Relaxed structures: C2/m SrBi2O4(100) on P63mc BeO(11-20)

3 cells of SrBi2O4(100) on 4 of BeO(11-20), with [010] along [0001]; the film is strained by +2.9% and +0.7% in the plane and −1.0% along its normal. The learned potential PET-MAD placed the film on the substrate, for up to three pairs of terminations. DFT then relaxed up to 6 Å on each side of the interface, with the rest of the substrate held and the rest of the film rigid, and the same atoms of each slab alone.

The interface (96 Be, 24 Bi, 144 O and 12 Sr atoms), relaxed in r2SCAN+rVV10:
276
Lattice="4.3662 0 0 0 18.6278 0 0 0 48" pbc="T T F"
O 2.756 0.756 7.403
O 0.573 3.904 7.403
O 2.756 5.413 7.403
O 0.573 8.561 7.403
O 2.756 10.07 7.403
O 0.573 13.218 7.403
O 2.756 14.727 7.403
O 0.573 17.875 7.403
Be 4.259 0.61 7.584
Be 2.075 4.052 7.584
Be 4.259 5.266 7.584
Be 2.075 8.709 7.584
Be 4.259 9.924 7.584
Be 2.075 13.366 7.584
Be 4.259 14.58 7.584
Be 2.075 18.023 7.584
O 0.538 1.551 8.699
Be 2.186 1.57 8.667
Be 0.002 3.09 8.667
O 2.72 3.108 8.698
O 0.538 6.208 8.699
Be 2.186 6.227 8.667
Be 0.002 7.746 8.667
O 2.72 7.766 8.698
O 0.538 10.865 8.699
Be 2.186 10.884 8.667
Be 0.002 12.403 8.667
O 2.72 12.422 8.698
O 0.538 15.522 8.699
Be 2.186 15.541 8.667
Be 0.002 17.06 8.667
O 2.72 17.079 8.698
O 2.716 0.781 10.056
Be 4.362 0.772 10.072
O 0.533 3.877 10.057
Be 2.179 3.886 10.072
O 2.716 5.438 10.056
Be 4.362 5.429 10.072
O 0.533 8.534 10.057
Be 2.179 8.543 10.072
O 2.716 10.095 10.056
Be 4.362 10.086 10.072
O 0.533 13.19 10.057
Be 2.179 13.2 10.072
Be 4.362 14.743 10.072
O 2.716 14.752 10.056
O 0.533 17.848 10.057
Be 2.179 17.857 10.072
O 0.533 1.552 11.394
Be 2.183 1.552 11.394
Be 0 3.105 11.394
O 2.716 3.105 11.394
O 0.533 6.209 11.394
Be 2.183 6.209 11.394
Be 0 7.762 11.394
O 2.716 7.762 11.394
O 0.533 10.866 11.394
Be 2.183 10.866 11.394
Be 0 12.418 11.394
O 2.716 12.418 11.394
O 0.533 15.523 11.394
Be 2.183 15.523 11.394
Be 0 17.076 11.394
O 2.716 17.076 11.394
Be 0 0.776 12.738
O 2.716 0.776 12.738
O 0.533 3.881 12.738
Be 2.183 3.881 12.738
Be 0 5.433 12.738
O 2.716 5.433 12.738
O 0.533 8.538 12.738
Be 2.183 8.538 12.738
Be 0 10.09 12.738
O 2.716 10.09 12.738
O 0.533 13.195 12.738
Be 2.183 13.195 12.738
Be 0 14.747 12.738
O 2.716 14.747 12.738
O 0.533 17.852 12.738
Be 2.183 17.852 12.738
O 0.533 1.552 14.083
Be 2.183 1.552 14.083
Be 0 3.105 14.083
O 2.716 3.105 14.083
O 0.533 6.209 14.083
Be 2.183 6.209 14.083
Be 0 7.762 14.083
O 2.716 7.762 14.083
O 0.533 10.866 14.083
Be 2.183 10.866 14.083
Be 0 12.418 14.083
O 2.716 12.418 14.083
O 0.533 15.523 14.083
Be 2.183 15.523 14.083
Be 0 17.076 14.083
O 2.716 17.076 14.083
Be 0 0.776 15.427
O 2.716 0.776 15.427
O 0.533 3.881 15.427
Be 2.183 3.881 15.427
Be 0 5.433 15.427
O 2.716 5.433 15.427
O 0.533 8.538 15.427
Be 2.183 8.538 15.427
Be 0 10.09 15.427
O 2.716 10.09 15.427
O 0.533 13.195 15.427
Be 2.183 13.195 15.427
Be 0 14.747 15.427
O 2.716 14.747 15.427
O 0.533 17.852 15.427
Be 2.183 17.852 15.427
O 0.533 1.552 16.771
Be 2.183 1.552 16.771
Be 0 3.105 16.771
O 2.716 3.105 16.771
O 0.533 6.209 16.771
Be 2.183 6.209 16.771
Be 0 7.762 16.771
O 2.716 7.762 16.771
O 0.533 10.866 16.771
Be 2.183 10.866 16.771
Be 0 12.418 16.771
O 2.716 12.418 16.771
O 0.533 15.523 16.771
Be 2.183 15.523 16.771
Be 0 17.076 16.771
O 2.716 17.076 16.771
Be 0.001 0.766 18.117
O 2.716 0.773 18.11
O 0.533 3.884 18.111
Be 2.182 3.878 18.11
O 2.716 5.431 18.111
Be 4.365 5.435 18.111
O 0.535 8.539 18.114
Be 2.186 8.549 18.118
O 2.716 10.093 18.13
Be 4.365 10.098 18.122
O 0.534 13.195 18.112
Be 2.184 13.189 18.121
O 2.717 14.744 18.109
Be 0 14.752 18.116
Be 2.18 17.844 18.122
O 0.531 17.851 18.127
Be 2.18 1.546 19.431
O 2.712 3.106 19.448
Be 4.361 3.093 19.429
Be 2.182 6.219 19.427
Be 0 7.767 19.437
Be 4.365 12.419 19.438
O 0.533 15.524 19.45
Be 2.181 15.527 19.43
O 0.531 1.547 19.456
O 0.532 6.205 19.454
O 2.717 7.768 19.459
O 0.529 10.86 19.461
Be 2.183 10.868 19.502
O 2.717 12.42 19.463
Be 0 17.077 19.497
O 2.713 17.082 19.461
O 2.718 0.777 20.812
O 0.531 3.874 20.807
Be 2.18 3.889 20.831
Be 0 5.409 20.833
O 2.717 5.427 20.804
O 0.538 8.534 20.824
Be 4.365 10.092 20.845
O 0.533 13.206 20.805
O 2.719 14.748 20.798
Be 4.363 14.757 20.831
Be 2.178 17.858 20.846
Be 0.004 0.739 20.851
Be 2.193 8.575 20.857
O 2.721 10.092 20.874
Be 2.18 13.195 20.852
O 0.534 17.856 20.866
Be 2.062 1.714 21.902
Be 4.249 2.936 21.919
Be 2.065 6.368 21.897
Be 4.256 7.583 21.914
Be 4.25 12.27 21.9
Be 2.074 15.7 21.876
O 0.563 1.573 22.114
O 2.74 3.073 22.092
O 0.567 6.217 22.107
O 2.752 7.719 22.109
O 0.557 10.915 22.091
O 2.752 12.429 22.13
O 0.577 15.544 22.084
O 2.736 17.052 22.107
Be 2.141 10.939 22.27
Be 4.321 17.033 22.267
O 2.39 10.448 23.922
O 0.204 17.43 23.948
Bi 0.165 9.645 24.385
Bi 2.333 18.193 24.575
Bi 0.156 15.307 24.699
Bi 0.195 3.616 24.771
O 0.188 11.722 24.924
Bi 2.365 12.461 24.925
O 2.357 16.069 24.922
O 2.373 4.18 25.109
Bi 2.364 6.326 25.163
O 0.182 5.674 25.341
O 0.149 9.023 26.365
O 0.183 2.745 26.592
O 2.318 18.452 26.623
O 0.185 15.128 26.729
O 2.373 12.213 26.939
O 2.361 6.33 27.162
Sr 2.365 3.842 27.736
Sr 2.36 9.908 27.711
Sr 2.356 16.19 27.704
Sr 0.183 0.786 28.028
Sr 0.177 7.017 28.125
Sr 0.181 13.121 28.139
O 0.18 4.612 28.804
O 0.178 10.718 28.796
O 0.174 17.066 28.8
O 2.358 1.835 29.29
O 2.358 8.044 29.29
O 2.358 14.254 29.29
Bi 0.179 4.534 30.802
Bi 0.179 10.743 30.802
Bi 0.179 16.953 30.802
O 0.178 0.48 30.932
O 2.363 5.206 30.919
O 0.178 6.69 30.932
O 2.363 11.415 30.919
O 0.178 12.899 30.932
O 2.363 17.625 30.919
Bi 2.361 1.126 31.203
Bi 2.361 7.335 31.203
Bi 2.361 13.544 31.203
Bi 2.361 4.114 34.083
Bi 2.361 10.323 34.083
Bi 2.361 16.532 34.083
O 2.36 0.032 34.365
O 0.179 4.76 34.353
O 2.36 6.241 34.365
O 0.179 10.969 34.353
O 2.36 12.451 34.365
O 0.179 17.178 34.353
Bi 0.177 0.704 34.48
Bi 0.177 6.913 34.48
Bi 0.177 13.123 34.48
O 2.363 3.404 35.993
O 2.363 9.613 35.993
O 2.363 15.822 35.993
O 0.178 0.662 36.496
O 0.178 6.872 36.496
O 0.178 13.081 36.496
Sr 0.179 4.471 37.164
Sr 0.179 10.68 37.164
Sr 0.179 16.889 37.164
Sr 2.361 1.485 37.595
Sr 2.361 7.695 37.595
Sr 2.361 13.904 37.595
O 2.362 5.274 38.281
O 2.362 11.483 38.281
O 2.362 17.693 38.281
O 0.175 2.563 38.739
O 0.175 8.772 38.739
O 0.175 14.981 38.739
Bi 2.359 5.291 40.292
O 0.181 5.958 40.345
Bi 2.359 11.501 40.292
O 0.181 12.167 40.345
Bi 2.359 17.71 40.292
O 0.181 18.377 40.345
O 2.362 1.237 40.367
O 2.362 7.447 40.367
O 2.362 13.656 40.367
Bi 0.178 1.871 40.641
Bi 0.178 8.08 40.641
Bi 0.178 14.289 40.641

The strained slab of C2/m SrBi2O4(100) alone (24 Bi, 48 O and 12 Sr atoms), relaxed in r2SCAN+rVV10:
84
Lattice="4.3662 0 0 0 18.6278 0 0 0 30.24" pbc="T T F"
Bi 0.179 3.385 7.113
Bi 0.179 9.594 7.113
Bi 0.179 15.803 7.113
O 2.363 4.003 7.416
O 0.18 5.494 7.443
O 2.363 10.212 7.416
O 0.18 11.702 7.442
O 2.363 16.422 7.416
O 0.18 17.912 7.443
Bi 2.362 6.161 7.491
Bi 2.362 12.37 7.491
Bi 2.362 18.579 7.491
O 0.179 2.666 9.002
O 0.179 8.875 9.002
O 0.179 15.084 9.002
O 2.362 6.179 9.495
O 2.362 12.388 9.495
O 2.362 18.597 9.496
Sr 2.362 3.753 10.162
Sr 2.362 9.962 10.162
Sr 2.362 16.172 10.162
Sr 0.179 0.767 10.61
Sr 0.179 6.976 10.61
Sr 0.179 13.186 10.61
O 0.18 4.565 11.271
O 0.18 10.774 11.271
O 0.18 16.983 11.271
O 2.359 1.842 11.767
O 2.359 8.051 11.767
O 2.359 14.26 11.767
Bi 0.18 4.541 13.279
Bi 0.18 10.75 13.279
Bi 0.18 16.959 13.279
O 0.179 0.487 13.409
O 2.365 5.213 13.396
O 0.179 6.696 13.409
O 2.365 11.422 13.396
O 0.179 12.905 13.409
O 2.365 17.631 13.396
Bi 2.363 1.133 13.68
Bi 2.363 7.342 13.68
Bi 2.363 13.551 13.68
Bi 2.363 4.12 16.559
Bi 2.363 10.33 16.559
Bi 2.363 16.539 16.559
O 2.361 0.039 16.842
O 0.18 4.766 16.83
O 2.361 6.248 16.842
O 0.18 10.976 16.83
O 2.361 12.457 16.842
O 0.18 17.185 16.83
Bi 0.178 0.711 16.957
Bi 0.178 6.92 16.957
Bi 0.178 13.129 16.957
O 2.364 3.41 18.47
O 2.364 9.62 18.47
O 2.364 15.829 18.47
O 0.18 0.669 18.973
O 0.18 6.878 18.973
O 0.18 13.087 18.973
Sr 0.181 4.477 19.641
Sr 0.181 10.687 19.641
Sr 0.181 16.896 19.641
Sr 2.363 1.492 20.072
Sr 2.363 7.701 20.072
Sr 2.363 13.911 20.072
O 2.363 5.281 20.758
O 2.363 11.49 20.758
O 2.363 17.699 20.758
O 0.177 2.569 21.216
O 0.177 8.778 21.216
O 0.177 14.988 21.216
O 2.364 1.244 22.844
Bi 2.361 5.298 22.769
O 0.182 5.965 22.822
O 2.364 7.453 22.844
Bi 2.361 11.507 22.769
O 0.182 12.174 22.822
O 2.364 13.662 22.844
Bi 2.361 17.717 22.769
O 0.182 18.383 22.822
Bi 0.179 1.877 23.118
Bi 0.179 8.086 23.118
Bi 0.179 14.296 23.118
